Relaxed surfaces of TaSc4N5 (C2/m)

Miller indices refer to the conventional cell with roughly a = 10.5 Å, b = 3.2 Å, c = 7.7 Å, beta = 119.5°. A slab's termination, or an adsorbate's site, needn't be the most stable one. Unless it was free, the lattice is the bulk crystal's, which may come from another functional.

A (31-2) slab (25 N, 20 Sc and 5 Ta atoms), relaxed in r2SCAN:
50
Lattice="7.0384 0 0 -0.0086 7.053 0 0 0 23.9105" pbc="T T F"
N 2.014 0.677 7.492
Sc 4.23 1.418 7.533
N 6.347 2.066 7.512
Sc 1.404 2.827 7.529
N 3.516 3.523 7.486
N 0.675 5.025 7.493
Sc 2.805 5.636 7.54
N 5.024 6.385 7.506
Sc 5.633 4.215 7.578
Ta 7.038 0.008 7.704
N 0.005 0.01 9.697
N 4.281 1.412 9.691
Ta 6.338 2.111 9.737
N 1.355 2.799 9.688
Sc 3.505 3.513 9.726
Sc 0.711 4.927 9.745
N 2.814 5.632 9.686
Sc 2.162 0.708 9.757
N 5.635 4.194 9.752
Sc 4.897 6.311 9.776
Sc 0 0.016 11.923
N 6.326 2.156 11.943
N 3.573 3.53 11.947
N 2.115 0.69 11.955
Sc 4.229 1.363 11.987
Sc 1.428 2.808 11.951
Ta 5.63 4.216 11.955
N 0.648 4.903 11.964
Sc 2.792 5.624 11.96
N 4.933 6.277 11.967
Sc 6.362 2.122 14.135
Sc 2.067 0.672 14.154
N 4.224 1.37 14.213
N 1.407 2.801 14.225
Sc 3.51 3.505 14.165
N 5.624 4.239 14.159
Sc 0.715 4.92 14.185
N 2.866 5.633 14.222
Ta 4.921 6.321 14.174
N 6.978 7.02 14.219
Ta 4.23 1.372 16.206
Sc 5.626 4.218 16.332
N 2.216 0.702 16.419
N 6.235 2.048 16.404
Sc 1.416 2.796 16.37
N 3.546 3.407 16.417
N 0.705 4.91 16.425
Sc 2.816 5.606 16.382
N 4.912 6.366 16.399
Sc 7.029 7.015 16.377

A (101) slab (25 N, 20 Sc and 5 Ta atoms), relaxed in r2SCAN:
50
Lattice="3.149 0 0 0 15.8018 0 0 0 23.9355" pbc="T T F"
N 0 3.17 7.512
Sc 1.575 4.722 7.543
N 0 9.585 7.499
N 0 12.519 7.517
N 0 15.775 7.515
Sc 1.575 1.568 7.568
N 0 6.352 7.577
Sc 1.575 7.919 7.567
Sc 1.575 14.22 7.57
Ta 1.575 11.06 7.729
Sc 0 0.004 9.743
Sc 0 3.179 9.731
N 1.575 4.788 9.695
N 1.575 7.848 9.714
N 1.575 11.053 9.682
N 1.575 14.22 9.71
N 1.575 1.589 9.77
Ta 0 6.322 9.754
Sc 0 9.4 9.798
Sc 0 12.696 9.828
N 0 6.296 11.909
N 0 0.055 11.972
Ta 1.575 1.578 11.968
N 0 3.1 11.963
Sc 1.575 4.696 11.951
Sc 1.575 7.894 11.964
N 0 9.479 11.968
Sc 1.575 11.064 11.971
N 0 12.661 12.026
Sc 1.575 14.262 11.985
Sc 0 6.261 14.107
Sc 0 9.557 14.138
N 1.575 1.567 14.166
Sc 0 3.151 14.193
N 1.575 4.737 14.225
N 1.575 11.109 14.221
Ta 0 12.636 14.181
N 1.575 14.169 14.24
Sc 0 15.779 14.205
N 1.575 7.904 14.253
Ta 1.575 7.897 16.206
Sc 1.575 1.587 16.368
N 0 3.182 16.42
Sc 1.575 4.737 16.366
N 0 6.439 16.418
N 0 9.372 16.437
Sc 1.575 11.038 16.369
N 0 12.605 16.359
Sc 1.575 14.236 16.392
N 0 15.787 16.424
